Relaxed point defects in Cd2OTe (I-42d)

Each is one defect in a periodic cell, named by the atoms that it adds and removes. Nearby atoms may have rearranged, and its site needn't be the most stable one. Unless it was free, the lattice is the bulk crystal's, which may come from another functional.

Cl in place of one Te atom (Cd24ClO12Te11, charge +1), relaxed in r2SCAN:
48
Lattice="2.8981 -8.6944 -5.6637 2.8981 8.6944 -5.6637 8.6944 -2.8981 5.6637" pbc="T T T"
O 5.818 2.885 -8.455
O 5.812 -2.866 -8.438
Te 8.62 0.01 -8.425
Cd 4.326 -3.84 -7.107
Cd 4.345 2.036 -7.081
Cd 7.27 -1.996 -7.042
Te 5.781 -5.804 -5.659
O 2.918 -2.897 -5.673
Cl 5.81 0.003 -5.66
Te 11.593 -0.02 -5.657
O 2.918 2.908 -5.67
O 8.709 -2.903 -5.649
Cd 3.789 -7.251 -4.258
Cd 7.786 -4.385 -4.266
Cd 13.629 -4.36 -4.278
Cd 3.801 -1.472 -4.265
Cd 7.813 1.451 -4.285
Cd 9.691 -1.512 -4.195
Cd 3.809 4.371 -4.231
Te 5.839 -2.812 -2.928
O 2.94 0.013 -2.913
O 8.682 -0.009 -2.891
Te 5.79 2.804 -2.911
O 8.692 -5.799 -2.824
O 8.66 5.782 -2.84
Te 11.717 -2.946 -2.734
Cd 4.378 -4.793 -1.453
Cd 1.458 -0.887 -1.484
Cd 7.256 -6.717 -1.407
Cd 10.12 -4.89 -1.39
Cd 7.242 -0.859 -1.407
Cd 4.328 0.891 -1.402
Cd 10.131 0.92 -1.435
Cd 7.221 4.834 -1.444
O 5.769 -5.797 -0.037
Te 2.869 -2.866 -0.01
Te 8.658 -2.884 -0.02
O 0.02 -0.007 -0.032
O 5.773 -0.002 0.023
Te 8.687 2.901 0.013
Cd 10.692 -7.267 1.412
Cd 6.69 -4.35 1.406
Cd 4.843 -1.437 1.443
Cd 10.655 -1.431 1.387
Cd 6.712 1.437 1.433
Te 8.695 -5.808 2.805
Te 8.686 -0.034 2.834
Cd 7.221 -2.025 4.244
